Relaxed structures: amorphous Zr62La38 oxynitride with 50% N

A learned potential made each cell by melting and quenching, and DFT then relaxed it at 0 K.

A cell of the glass, with its volume free (La15N29O29Zr25), relaxed in r2SCAN+rVV10:
98
Lattice="11.3927 0 0 0 11.3927 0 0 0 11.3927" pbc="T T T"
N 8.581 1.111 0.09
O 3.75 1.041 0.384
Zr 4.705 6.613 0.552
O 8.37 8.648 0.841
La 3.633 10.066 0.804
La 0.997 4.789 0.851
N 5.972 10.303 0.918
La 1.08 0.938 0.968
N 5.155 4.501 1
O 0.06 7.098 0.983
O 10.686 10.569 1.388
N 10.356 3.2 1.531
Zr 4.484 2.572 1.564
N 2.362 3.073 1.711
O 2.852 7.86 1.81
N 6.425 1.545 1.892
Zr 8.669 1.894 1.936
O 8.519 5.859 2.159
N 5.637 7.289 2.297
N 1.924 10.837 2.353
La 0.468 8.763 2.582
Zr 7.834 7.93 2.813
Zr 6.116 10.897 2.916
Zr 9.789 4.58 3.037
O 0.624 4.967 3.185
La 6.197 4.968 3.392
O 9.026 0.676 3.461
O 8.207 3.331 3.47
Zr 3.971 7.8 3.479
Zr 2.251 3.395 3.737
N 4.352 9.892 3.739
N 4.292 3.009 3.832
N 7.41 9.629 3.816
N 9.84 7.965 3.875
Zr 2.544 11.118 4.223
O 1.567 1.655 4.418
O 4.37 6.043 4.472
O 7.308 6.739 4.531
O 6.17 0.688 4.678
O 1.872 7.54 4.68
O 0.969 10.078 4.88
La 9.756 10.186 4.868
Zr 7.99 1.7 4.981
N 9.959 4.969 5.138
Zr 0.611 5.872 5.05
Zr 9.005 6.882 5.538
Zr 4.892 2.009 5.563
N 1.746 4.382 5.778
O 3.692 0.357 5.93
N 6.832 3.146 6.028
La 6.342 9.675 5.989
O 8.146 11.258 6.034
O 9.694 2.034 6.072
Zr 1.192 8.737 6.463
La 0.653 2.249 6.583
La 4.035 5.18 6.572
O 8.595 8.633 6.612
N 11.337 6.998 6.783
Zr 8.953 4.004 6.869
N 4.137 2.803 7.427
N 5.473 7.711 7.432
N 11 9.781 7.356
N 8.537 5.914 7.453
O 6.032 0.635 7.692
O 10.772 3.818 7.875
N 2.517 9.356 7.926
La 8.513 0.294 8.204
O 1.577 0.938 8.235
Zr 6.144 2.775 8.203
La 3.772 0.275 8.258
Zr 0.646 5.461 8.28
Zr 9.986 8.055 8.263
N 2.683 6.111 8.41
O 8.292 2.677 8.482
Zr 6.879 6.577 8.505
Zr 3.834 7.894 8.608
N 5.817 4.79 8.789
Zr 0.553 10.705 9.019
O 8.255 7.902 9.434
N 11.05 6.575 9.556
N 10.487 0.494 9.767
La 3.396 3.952 9.84
O 1.104 3.879 9.943
O 10.674 9.162 10.023
N 7.514 10.496 10.029
La 10.083 2.841 10.18
N 5.717 2.411 10.264
N 4.445 8.396 10.535
La 1.385 7.854 10.674
O 1.734 10.376 10.696
Zr 6.565 4.373 10.808
N 6.532 6.528 10.806
O 8.537 4.397 10.906
Zr 6.679 8.866 10.918
Zr 9.486 10.557 11.188
Zr 6.557 0.717 11.269
O 2.861 5.847 11.257
La 9.249 6.614 11.282

A cell of the glass, with its volume free (La15N29O29Zr25), relaxed in r2SCAN+rVV10:
98
Lattice="11.384 0 0 0 11.384 0 0 0 11.384" pbc="T T T"
La 4.149 1.726 0.125
O 4.442 5.782 0.086
N 10.856 0.879 0.229
La 2.237 4.873 0.475
La 5.993 10.232 0.596
N 7.867 2.556 0.743
O 1.972 2.277 0.886
Zr 5.947 4.677 0.965
Zr 8.835 0.811 1.102
N 8.054 5.307 1.187
La 10.558 8.957 1.216
O 3.917 11.228 1.402
N 11.04 4.32 1.531
Zr 7.505 7.222 1.603
N 5.077 3.13 1.961
O 2.405 8.971 2.063
O 7.134 0.129 2.311
Zr 9.157 3.797 2.299
La 0.37 1.446 2.499
N 5.871 6.412 2.512
O 11.276 7.239 2.717
O 8.504 8.592 2.66
N 9.389 1.648 2.978
N 2.453 4.977 3.141
La 3.621 7.361 3.084
Zr 6.584 1.894 3.188
Zr 0.334 5.315 3.229
N 11.134 10.285 3.152
Zr 3.564 3.186 3.418
O 7.558 3.688 3.685
La 3.089 10.834 3.688
O 4.756 1.271 3.985
O 4.809 9.343 4.019
La 8.718 10.513 4.131
N 10.223 4.217 4.219
N 2.006 1.973 4.285
Zr 0.157 8.6 4.262
La 6.468 5.576 4.609
O 2.024 8.924 4.867
N 4.754 3.821 4.992
Zr 9.175 2.424 5.055
N 7.265 1.463 5.224
O 0.618 6.369 5.21
O 3.821 7.074 5.437
N 10.163 9.123 5.721
La 2.844 5.028 5.914
Zr 5.388 9.012 5.914
Zr 5.131 1.976 5.966
O 8.715 6.242 6.021
N 7.369 9.748 6.028
N 10.427 1.089 6.12
O 6.444 7.329 6.12
Zr 1.333 1.864 6.205
Zr 10.567 5.263 6.207
N 1.752 11.169 6.585
O 5.008 11.289 6.567
O 9.094 3.638 6.733
Zr 2.411 8.165 6.776
Zr 8.488 8.215 6.768
N 0.72 3.844 6.903
Zr 11.119 10.567 7.01
N 3.37 2.086 7.222
La 7.309 0.178 7.484
N 3.978 9.099 7.606
La 7.398 5.048 7.774
O 2.379 6.374 7.795
Zr 3.312 11.291 7.821
O 6.115 2.474 7.863
O 0.835 8.866 7.873
O 4.873 5.13 7.992
N 10.675 6.063 8.195
Zr 9.992 2.532 8.29
N 9.39 9.554 8.432
O 7.299 7.367 8.6
N 0.058 0.846 8.737
Zr 4.314 3.415 8.716
Zr 1.096 4.948 8.752
N 8.71 1.141 9.121
N 8.475 3.866 9.353
Zr 11.27 7.727 9.352
La 4.802 7.248 9.5
O 11.226 3.438 9.727
O 2.723 0.489 9.844
N 2.547 3.598 9.795
Zr 10.121 11.09 9.914
Zr 8.23 8.597 10.001
Zr 7.309 2.358 10.112
Zr 1.027 1.844 10.317
O 5.968 0.601 10.399
N 1.05 6.355 10.395
O 5.548 3.5 10.457
O 0.195 9.55 10.527
O 4.291 9.081 10.651
La 9.835 5.127 10.829
N 9.621 7.509 10.818
O 6.657 8.001 11.302
N 8.566 10.34 11.314
La 2.392 9.88 11.373

A cell of the glass, with its volume free (La16N30O29Zr25), relaxed in r2SCAN+rVV10:
100
Lattice="11.5397 0 0 0 11.5397 0 0 0 11.5397" pbc="T T T"
O 6.333 1.305 0.176
Zr 9.953 3.714 0.199
Zr 8.422 0.81 0.518
O 3.081 7.808 0.518
La 1.715 2.837 0.809
N 10.222 11.025 0.832
N 8.401 8.099 0.868
O 5.443 5.465 1.047
Zr 6.856 9.431 0.975
La 1.766 9.981 0.974
O 11.345 8.352 1.077
O 4.018 2.572 1.416
N 8.824 2.552 1.593
N 11.154 4.52 1.889
N 2.624 5.202 1.993
Zr 4.159 6.819 1.997
O 7.588 11.025 2.055
La 9.905 6.793 2.301
La 5.348 0.733 2.374
N 5.472 8.52 2.435
La 7.2 4.069 2.563
N 3.316 11.028 2.606
O 1.054 1.791 2.796
Zr 9.957 10.389 2.914
Zr 4.038 4.034 3.168
Zr 1.026 5.027 3.357
N 0.442 10.231 3.408
La 10.404 2.504 3.493
O 5.646 2.653 3.549
O 8.284 5.771 3.623
N 5.081 5.704 3.745
O 2.966 7.883 3.658
Zr 1.784 0.205 3.827
Zr 4.224 9.581 3.757
O 9.218 8.704 4.041
O 9.561 0.33 4.144
N 0.289 6.772 4.121
La 6.897 7.592 4.115
O 8.357 3.019 4.446
O 5.559 10.945 4.535
N 2.616 4.218 4.642
Zr 1.167 8.564 4.695
O 11.069 4.296 5.033
O 2.628 10.13 5.113
La 7.532 1.145 5.455
O 1.527 1.393 5.529
La 3.912 6.29 5.747
La 8.663 4.776 5.988
O 5.274 8.263 5.951
O 7.747 7.014 6.203
Zr 9.448 8.351 6.179
O 11.308 9.328 6.175
Zr 2.781 3.004 6.298
Zr 0.394 5.717 6.279
O 1.778 7.331 6.393
N 4.402 1.631 6.527
La 4.227 10.879 6.744
La 0.056 0.157 6.847
N 7.344 3.056 7.034
N 4.318 4.305 7.13
N 10.439 6.758 7.178
N 9.363 0.908 7.321
N 8.162 9.497 7.251
N 1.517 4.375 7.512
Zr 5.486 2.752 7.822
Zr 6.437 8.126 7.777
O 2.07 10.775 7.795
N 9.965 4.089 8.234
La 0.795 8.616 8.447
Zr 8.686 2.393 8.481
N 5.281 9.772 8.618
Zr 8.661 10.864 8.641
O 7.113 0.879 8.788
N 0.731 1.438 8.839
Zr 0.284 3.427 8.827
O 7.961 7.054 8.963
La 3.478 5.247 9.071
N 5.167 7.068 9.126
Zr 9.701 6.139 9.19
N 10.598 10.361 9.38
Zr 2.44 0.319 9.542
N 4.365 1.17 9.604
O 2.278 7.181 9.565
O 5.741 3.895 9.775
Zr 5.887 11.185 10.043
N 10.879 7.504 10.096
Zr 4.052 8.599 10.089
O 2.351 9.827 10.151
Zr 11.12 0.464 10.527
N 9.575 1.864 10.515
O 3.024 3.529 10.538
O 0.29 4.241 10.691
La 6.708 6.008 10.72
N 7.891 10.453 10.683
Zr 4.793 2.621 10.993
N 8.895 5.225 11.117
Zr 9.839 9.076 11.204
N 1.491 0.561 11.388
N 5.124 9.809 11.403
La 1.077 6.524 11.518

A cell of the glass, with its volume free (La16N30O31Zr26), relaxed in r2SCAN+rVV10:
103
Lattice="11.6411 0 0 0 11.6411 0 0 0 11.6411" pbc="T T T"
Zr 4.584 3.834 0
Zr 4.995 10.912 0.023
Zr 5.221 7.547 0.329
O 6.556 3.496 0.919
N 1.847 1.454 1.013
O 1.189 5.102 0.956
N 7.144 7.951 1.012
Zr 2.533 9.592 1.07
O 10.995 2.863 1.331
La 11.298 7.87 1.25
Zr 8.226 9.728 1.342
O 9.006 0.114 1.437
La 11.353 0.191 1.399
O 9.536 6.205 1.393
Zr 1.423 3.253 1.824
N 3.83 8.169 1.824
N 3.702 3.511 1.94
N 4.135 10.93 1.899
N 0.824 9.754 2.101
Zr 4.052 1.357 2.389
La 3.069 6.028 2.467
O 9.601 8.928 2.566
La 10.319 4.631 2.821
Zr 6.071 3.928 2.963
La 7.678 7.008 3.083
O 7.03 10.018 3.127
N 6.001 1.554 3.151
N 5.46 5.841 3.192
O 8.024 4.575 3.264
O 0.212 6.79 3.388
La 8.194 0.362 3.654
N 0.561 3.065 3.798
La 4.817 9.553 3.821
O 10.783 0.218 3.87
La 11.596 9.427 4.375
N 3.533 1.678 4.467
N 2.466 5.275 4.714
O 9.296 2.673 5.029
Zr 11.08 1.761 5.081
Zr 2.277 3.235 5.072
N 6.148 3.61 5.145
Zr 5.516 1.622 5.169
O 2.246 10.037 5.231
Zr 0.539 6.018 5.281
N 9.89 5.744 5.38
Zr 8.09 4.428 5.45
O 7.221 6.425 5.639
N 9.536 9.128 5.619
O 4.951 11.145 5.576
La 4.729 5.616 5.681
O 4.273 7.943 5.854
N 7.455 0.3 6.021
O 1.075 1.827 6.319
Zr 8.937 7.321 6.336
N 0.73 7.719 6.317
Zr 2.521 8.609 6.647
La 2.854 0.212 6.655
O 10.335 0.415 6.748
O 0.28 4.471 6.738
Zr 8.835 10.492 6.872
N 3.033 3.555 7.029
O 7.089 9.225 7.288
Zr 5.982 11.032 7.395
O 5.089 1.377 7.506
N 8.375 4.15 7.491
La 8.504 1.849 7.757
O 4.196 10.034 7.918
Zr 10.257 4.981 8.013
N 5.416 5.146 8.008
Zr 1.341 3.269 8.14
N 1.36 10.182 8.119
N 9.673 6.935 8.245
O 10.88 2.455 8.405
Zr 4.547 3.282 8.395
La 5.441 7.757 8.382
Zr 11.613 0.261 8.538
O 2.967 7.574 8.509
O 10.031 10.309 8.622
O 7.62 11.424 8.705
La 11.427 8.475 8.783
O 1.759 1.311 8.882
Zr 7.11 4.789 9.105
O 0.359 4.716 9.372
Zr 2.822 9.451 9.645
N 6.191 3.15 9.883
N 3.135 3.431 10.009
O 9.178 4.782 9.977
O 6.69 6.609 10.049
O 8.592 1.702 10.357
La 2.191 5.98 10.384
Zr 9.066 11.131 10.355
N 10.978 0.402 10.471
N 4.804 8.978 10.566
La 10.53 3.006 10.737
Zr 2.714 1.346 10.829
La 8.705 7.01 10.953
N 1.532 8.371 10.974
N 2.978 10.984 10.954
N 9.487 9.306 11.306
Zr 6.859 1.853 11.396
O 7.052 11.27 11.489
N 4.747 1.404 11.613
N 4.17 5.796 11.621

A cell of the glass, with its volume free (La15N29O29Zr25), relaxed in r2SCAN+rVV10:
98
Lattice="11.4384 0 0 0 11.4384 0 0 0 11.4384" pbc="T T T"
Zr 10.804 6.115 0.038
La 3.26 4.495 0.172
N 6.565 0.519 0.277
O 6.341 7.138 0.524
La 8.376 8.287 0.47
Zr 2.192 8.325 0.554
N 11.11 8.158 0.773
O 0.554 1.384 0.863
O 8.955 6.036 0.871
O 4.264 9.116 0.861
O 5.084 2.988 1.001
La 6.973 4.906 1.069
N 0.484 5.49 1.622
Zr 5.567 10.757 1.598
O 3.659 0.22 1.651
La 11.115 10.751 1.74
Zr 7.729 1.753 1.808
O 4.173 5.683 2.078
O 2.678 3.247 2.174
O 7.123 9.429 2.225
N 9.427 0.884 2.479
La 0.334 3.237 2.564
La 5.289 7.65 2.57
N 1.853 8.614 2.604
Zr 4.297 1.974 2.715
Zr 0.157 7.387 2.795
N 6.102 0.862 2.986
O 7.47 3.486 2.951
O 1.03 0.029 3.541
N 10.108 8.856 3.555
Zr 3.402 4.758 3.704
Zr 2.704 10.218 3.712
N 4.78 9.67 3.894
Zr 8.117 9.114 4.04
N 4.716 3.4 4.163
O 3.635 0.716 4.318
Zr 9.578 0.744 4.521
O 1.688 3.949 4.499
N 6.994 7.431 4.509
O 10.914 2.456 4.584
O 0.565 6.558 4.621
Zr 5.649 11.314 4.85
Zr 6.661 3.192 4.928
N 7.802 10.899 5.121
O 3.416 6.046 5.344
La 1.645 1.552 5.353
N 8.493 2.2 5.504
O 2.281 9.652 5.592
La 11.347 8.705 5.849
O 10.92 0.187 6.117
Zr 1.552 5.36 6.09
La 4.736 8.248 6.073
O 5.899 1.563 6.199
Zr 7.833 6.404 6.156
N 6.686 4.595 6.375
Zr 10.13 3.175 6.498
N 9.367 7.736 6.82
O 4.984 10.566 6.793
O 0.754 3.432 6.969
Zr 7.794 0.972 7.113
N 9.434 4.963 7.096
N 0.768 6.818 7.288
N 2.88 1.346 7.38
N 6.613 7.285 7.637
La 5.141 5.234 7.933
Zr 4.752 0.848 8.019
La 2.419 10.174 8.004
N 8.579 10.766 8.045
N 2.778 4.878 8.069
Zr 10.606 0.053 8.15
N 9.475 2.081 8.166
N 3.61 8.02 8.185
N 0.116 9.679 8.221
Zr 10.428 6.446 8.253
Zr 8.18 8.658 8.327
Zr 2.1 2.895 8.537
Zr 2.213 6.713 8.837
N 6.695 1.438 8.888
O 0.701 1.183 9.116
La 8.184 4.017 9.063
O 4.142 10.941 9.466
O 4.008 2.332 9.691
N 9.434 7.707 9.691
O 10.289 4.783 9.88
O 0.529 7.011 9.954
O 5.967 4.418 10.075
La 5.058 8.499 10.107
N 7.18 9.44 10.126
Zr 7.924 11.285 10.099
Zr 11.112 9.157 10.176
O 1.562 3.31 10.505
La 10.721 2.342 10.629
N 9.966 10.934 10.59
Zr 5.939 2.291 10.657
O 3.133 6.804 10.837
N 1.64 9.847 10.846
La 2.501 0.658 11.092
N 8.023 2.886 11.405

A cell of the glass, with its volume free (La15N29O29Zr25), relaxed in r2SCAN+rVV10:
98
Lattice="11.5183 0 0 0 11.5183 0 0 0 11.5183" pbc="T T T"
La 0.353 2.38 0.02
N 3.234 7.368 0.044
La 1.063 6.446 0.06
La 6.829 3.161 0.197
O 10.17 9.897 0.202
Zr 3.642 0.82 0.384
O 4.128 10.33 0.815
O 4.744 4.052 0.896
N 8.119 1.355 0.953
O 2.475 2.319 1.01
La 5.254 6.415 1.017
O 10.508 6.339 1.109
O 7.484 10.309 1.102
O 10.14 3.58 1.181
O 7.758 5.39 1.152
La 8.691 7.974 1.369
O 1.558 9.141 1.604
Zr 11.326 10.175 1.815
O 5.134 1.39 1.876
O 1.223 4.967 1.88
N 11.151 0.73 2.25
Zr 6.864 0.257 2.317
Zr 9.505 1.952 2.447
Zr 10.739 4.988 2.737
O 7.047 3.31 2.894
Zr 4.898 3.216 2.964
La 3.489 9.317 2.958
O 5.302 5.24 3.206
N 10.203 9.23 3.197
La 1.706 1.626 3.314
Zr 7.486 5.349 3.338
N 6.75 7.45 3.309
O 9.329 6.289 3.48
Zr 2.221 5.353 3.605
N 8.285 0.69 3.685
O 2.913 11.355 3.67
O 5.678 10.536 3.78
N 10.021 3.351 3.97
N 3.042 3.519 3.99
N 3.156 7.172 4.099
N 0.407 5.425 4.508
Zr 6.959 9.061 4.552
O 5.399 1.99 4.668
Zr 5.023 6.574 4.854
La 10.07 11.178 4.946
La 10.242 7.672 5.1
Zr 4.6 0.134 5.325
La 7.676 2.445 5.251
O 7.343 4.929 5.307
O 0.379 1.387 5.359
Zr 11.466 3.515 5.588
O 0.467 9.761 5.685
O 8.605 9.333 5.832
O 3.058 1.325 5.94
N 5.773 8.249 5.853
N 4.551 5.106 6.119
La 1.939 7.871 6.214
N 3.314 10.075 6.161
Zr 3.432 3.418 6.301
Zr 1.659 11.349 6.327
O 8.909 0.608 6.745
N 1.581 3.995 6.931
O 10.367 3.953 7.146
N 5.742 11.325 7.06
N 11.411 6.989 7.511
O 3.68 7.536 7.496
Zr 4.861 9.305 7.485
O 7.186 2.595 7.565
La 6.283 4.757 7.619
Zr 8.158 10.439 7.855
O 1.055 0.13 8.141
N 4.567 3.067 8.094
Zr 0.432 5.081 8.258
Zr 5.811 1.366 8.472
La 9.315 2.337 8.619
N 6.814 8.882 8.615
N 9.954 9.926 8.693
Zr 10.604 8.073 9.094
O 2.18 5.712 9.429
N 7.566 0.253 9.495
Zr 3.743 7.073 9.502
N 3.934 9.281 9.521
Zr 7.182 7.171 9.736
Zr 0.17 10.952 9.749
N 5.356 5.827 9.769
N 8.162 3.974 9.959
La 3.69 3.74 10.09
N 11.311 4.387 10.148
O 0.763 8.748 10.137
N 9.244 6.965 10.163
N 10.454 0.973 10.326
N 4.835 1.447 10.416
La 5.929 10.072 10.677
Zr 9.494 5.045 11.034
Zr 2.603 9.447 11.131
N 1.761 11.415 11.082
Zr 8.843 11.476 11.161
N 6.692 7.952 11.43
